Relaxed crystal structures

Sc2S3 (Pnma), relaxed in r2SCAN:
{"group": "Pnma", "cell": {"a": 10.066, "b": 3.621, "c": 10.081}, "sites": [["Sc", "4c", 0.4863, 0.25, 0.1867], ["Sc", "4c", 0.6917, 0.75, 0.4972], ["S", "4c", 0.6176, 0.75, 0.0556], ["S", "4c", 0.7242, 0.25, 0.3108], ["S", "4c", 0.4546, 0.75, 0.3723]]}
